Relaxed crystal structures

FeGa4 (Im-3m), relaxed in r2SCAN:
{"group": "Im-3m", "cell": {"a": 5.543}, "sites": [["Fe", "2a", 0, 0, 0], ["Ga", "8c", 0.25, 0.25, 0.25]]}

ScFeGa3 (Pm-3m), relaxed in r2SCAN:
{"group": "Pm-3m", "cell": {"a": 6.158}, "sites": [["Sc", "3c", 0, 0.5, 0.5], ["Fe", "3d", 0.5, 0, 0], ["Ga", "1b", 0.5, 0.5, 0.5], ["Ga", "8g", 0.2149, 0.2149, 0.2149]]}

Sc3Fe3InGa8 (Pm-3m), relaxed in r2SCAN:
{"group": "Pm-3m", "cell": {"a": 6.209}, "sites": [["Sc", "3c", 0, 0.5, 0.5], ["Fe", "3d", 0.5, 0, 0], ["In", "1b", 0.5, 0.5, 0.5], ["Ga", "8g", 0.2129, 0.2129, 0.2129]]}

Y6FeSb2 (P-62m), relaxed in r2SCAN:
{"group": "P-62m", "cell": {"a": 8.243, "c": 4.213}, "sites": [["Y", "3f", 0.4051, 0, 0], ["Y", "3g", 0.762, 0, 0.5], ["Fe", "1a", 0, 0, 0], ["Sb", "2d", "1/3", "2/3", 0.5]]}

ThFeAl4 (Pmma), relaxed in r2SCAN:
{"group": "Pmma", "cell": {"a": 7.609, "b": 4.074, "c": 6.859}, "sites": [["Th", "2e", 0.25, 0, 0.3856], ["Fe", "2e", 0.25, 0, 0.8036], ["Al", "2a", 0, 0, 0], ["Al", "2f", 0.25, 0.5, 0.0376], ["Al", "4j", 0.0701, 0.5, 0.7028]]}

Y6MgFe2 (Immm), relaxed in r2SCAN:
{"group": "Immm", "cell": {"a": 9.675, "b": 9.701, "c": 10.307}, "sites": [["Y", "8l", 0, 0.2093, 0.2313], ["Y", "8m", 0.2965, 0, 0.3111], ["Y", "8n", 0.287, 0.1864, 0], ["Mg", "2a", 0, 0, 0], ["Mg", "2c", 0.5, 0.5, 0], ["Fe", "4g", 0, 0.3786, 0], ["Fe", "4j", 0.5, 0, 0.1081]]}

ThFeAl4 (Cmcm), relaxed in r2SCAN:
{"group": "Cmcm", "cell": {"a": 4.036, "b": 15.833, "c": 6.868}, "sites": [["Th", "4c", 0, 0.117, 0.25], ["Fe", "4c", 0, 0.7692, 0.25], ["Al", "8f", 0, 0.3102, 0.0573], ["Al", "4c", 0, 0.9185, 0.25], ["Al", "4b", 0, 0.5, 0]]}

TiFeBe2 (Fm-3m), relaxed in r2SCAN:
{"group": "Fm-3m", "cell": {"a": 5.588}, "sites": [["Ti", "4a", 0, 0, 0], ["Fe", "4b", 0.5, 0.5, 0.5], ["Be", "8c", 0.25, 0.25, 0.25]]}

FeAl4 (Im-3m), relaxed in r2SCAN:
{"group": "Im-3m", "cell": {"a": 5.582}, "sites": [["Fe", "2a", 0, 0, 0], ["Al", "8c", 0.25, 0.25, 0.25]]}
